Relaxed structures: MgSe/In0.625Al0.375P on AlAs0.625Sb0.375(110)

Each layer is strained to the substrate's lattice, and an alloy is one quasirandom cell.

Bulk In0.625Al0.375P, strained in its (110) plane (In0.625Al0.375P), relaxed in r2SCAN+rVV10:
{"group": "Pm", "cell": {"a": 7.977, "b": 8.277, "c": 11.706, "beta": 90.0}, "sites": [["Al", "1a", 0.6295, 0, 0.5047], ["Al", "1b", 0.1204, 0.5, 0.5028], ["Al", "1b", 0.6289, 0.5, 0.9945], ["Al", "1b", 0.629, 0.5, 0.5036], ["Al", "2c", 0.8706, 0.2537, 0.7454], ["In", "1a", 0.1195, 0, 0.5029], ["In", "1a", 0.1213, 0, 0.9937], ["In", "1a", 0.6287, 0, 0.994], ["In", "1b", 0.1214, 0.5, 0.9931], ["In", "2c", 0.3795, 0.2544, 0.7435], ["In", "2c", 0.3799, 0.2543, 0.2531], ["In", "2c", 0.8706, 0.2544, 0.2533], ["P", "1a", 0.375, 0, 0.1265], ["P", "1a", 0.3879, 0, 0.6207], ["P", "1a", 0.8608, 0, 0.6358], ["P", "1a", 0.8751, 0, 0.1305], ["P", "1b", 0.3747, 0.5, 0.611], ["P", "1b", 0.3885, 0.5, 0.1164], ["P", "1b", 0.8615, 0.5, 0.1204], ["P", "1b", 0.8744, 0.5, 0.6264], ["P", "2c", 0.1131, 0.2498, 0.8638], ["P", "2c", 0.1238, 0.2639, 0.3843], ["P", "2c", 0.6268, 0.25, 0.3941], ["P", "2c", 0.6373, 0.2637, 0.8738]]}

A superlattice of the two layers (12 Al, 20 In, 32 Mg, 32 P and 32 Se atoms), relaxed in r2SCAN:
128
Lattice="8.2774 0 0 0 11.706 0 0 0 32.9469" pbc="T T T"
Mg 0 5.956 0.973
Mg 4.139 5.957 0.98
Se 2.073 10.086 0.98
Se 6.205 10.086 0.98
Mg 0 11.642 1.044
Mg 4.139 11.652 0.987
Se 2.076 4.429 1.135
Se 6.202 4.429 1.135
Se 4.139 1.358 3.138
Se 0 1.362 3.18
Mg 2.07 2.868 3.176
Mg 6.208 2.868 3.176
Se 0 7.252 3.191
Se 4.139 7.254 3.197
Mg 2.07 8.722 3.175
Mg 6.208 8.722 3.175
Se 2.071 4.305 5.293
Se 6.207 4.305 5.293
Mg 0 5.797 5.292
Mg 4.139 5.8 5.3
Se 2.071 10.176 5.281
Se 6.207 10.176 5.281
Mg 0 11.663 5.311
Mg 4.139 11.666 5.284
Se 0 1.392 7.426
Se 4.139 1.388 7.409
Mg 2.071 2.881 7.418
Mg 6.206 2.881 7.418
Se 0 7.243 7.404
Se 4.139 7.239 7.421
Mg 2.071 8.734 7.401
Mg 6.206 8.734 7.401
Se 2.071 4.321 9.532
Se 6.207 4.321 9.532
Mg 0 5.811 9.526
Se 2.071 10.165 9.525
Se 6.206 10.165 9.525
Mg 0 11.654 9.537
Mg 4.139 11.658 9.528
Mg 4.139 5.815 9.554
Mg 2.07 2.873 11.641
Mg 6.207 2.873 11.641
Se 0 7.249 11.642
Mg 2.072 8.733 11.646
Mg 6.206 8.733 11.646
Se 0 1.378 11.658
Se 4.139 1.38 11.653
Se 4.139 7.24 11.69
Se 2.071 4.318 13.744
Se 6.206 4.318 13.744
Mg 0 5.795 13.746
Mg 4.139 5.796 13.811
Se 2.074 10.15 13.773
Se 6.204 10.15 13.773
Mg 0 11.643 13.775
Mg 4.139 11.643 13.769
Se 4.139 1.411 15.87
Se 0 1.458 15.85
Mg 2.091 2.954 15.913
Mg 6.187 2.954 15.913
Se 0 7.26 15.853
Mg 2.081 8.755 15.927
Mg 6.197 8.755 15.927
Se 4.139 7.186 16.009
P 2.19 4.458 17.911
P 6.087 4.458 17.911
P 2.069 10.227 17.941
P 6.209 10.227 17.941
In 0 5.764 18.087
Al 4.139 5.799 18.068
In 0 11.666 18.077
In 4.139 11.655 18.124
P 0 1.583 20.017
In 2.107 3.046 20.031
In 6.17 3.046 20.031
P 4.139 7.208 19.992
In 2.107 8.774 20.025
In 6.17 8.774 20.025
P 0 7.328 20.091
P 4.139 1.466 20.165
P 2.068 4.688 22.012
P 6.209 4.688 22.012
Al 0 5.986 22.037
Al 4.139 5.97 22.033
In 0 11.696 22.024
P 2.183 10.284 22.101
P 6.095 10.284 22.101
Al 4.139 11.701 22.051
P 4.139 1.472 23.901
P 0 7.513 23.886
P 0 1.587 23.994
In 2.104 3.029 23.953
In 6.173 3.029 23.953
P 4.139 7.404 23.987
Al 2.099 8.794 23.968
Al 6.178 8.794 23.968
In 0 5.949 25.945
Al 4.139 5.95 25.939
P 2.067 10.178 25.904
P 6.211 10.178 25.904
P 2.185 4.563 25.977
P 6.092 4.563 25.977
In 0 11.701 25.972
In 4.139 11.69 25.976
P 0 1.557 27.996
In 2.106 3.035 28.028
In 6.171 3.035 28.028
P 4.139 7.21 27.961
In 2.103 8.764 28.026
In 6.174 8.764 28.026
P 4.139 1.434 28.1
P 0 7.317 28.093
In 0 0.017 30.033
Al 4.139 0.023 30.031
P 2.07 4.676 30.024
P 6.208 4.676 30.024
Al 0 5.981 30.04
Al 4.139 5.97 29.996
P 2.175 10.318 30.069
P 6.102 10.318 30.069
Al 2.088 8.74 31.845
Al 6.189 8.74 31.845
P 4.139 1.437 31.927
In 2.083 2.926 31.868
In 6.194 2.926 31.868
P 4.139 7.448 31.868
P 0 7.488 31.886
P 0 1.519 32.074
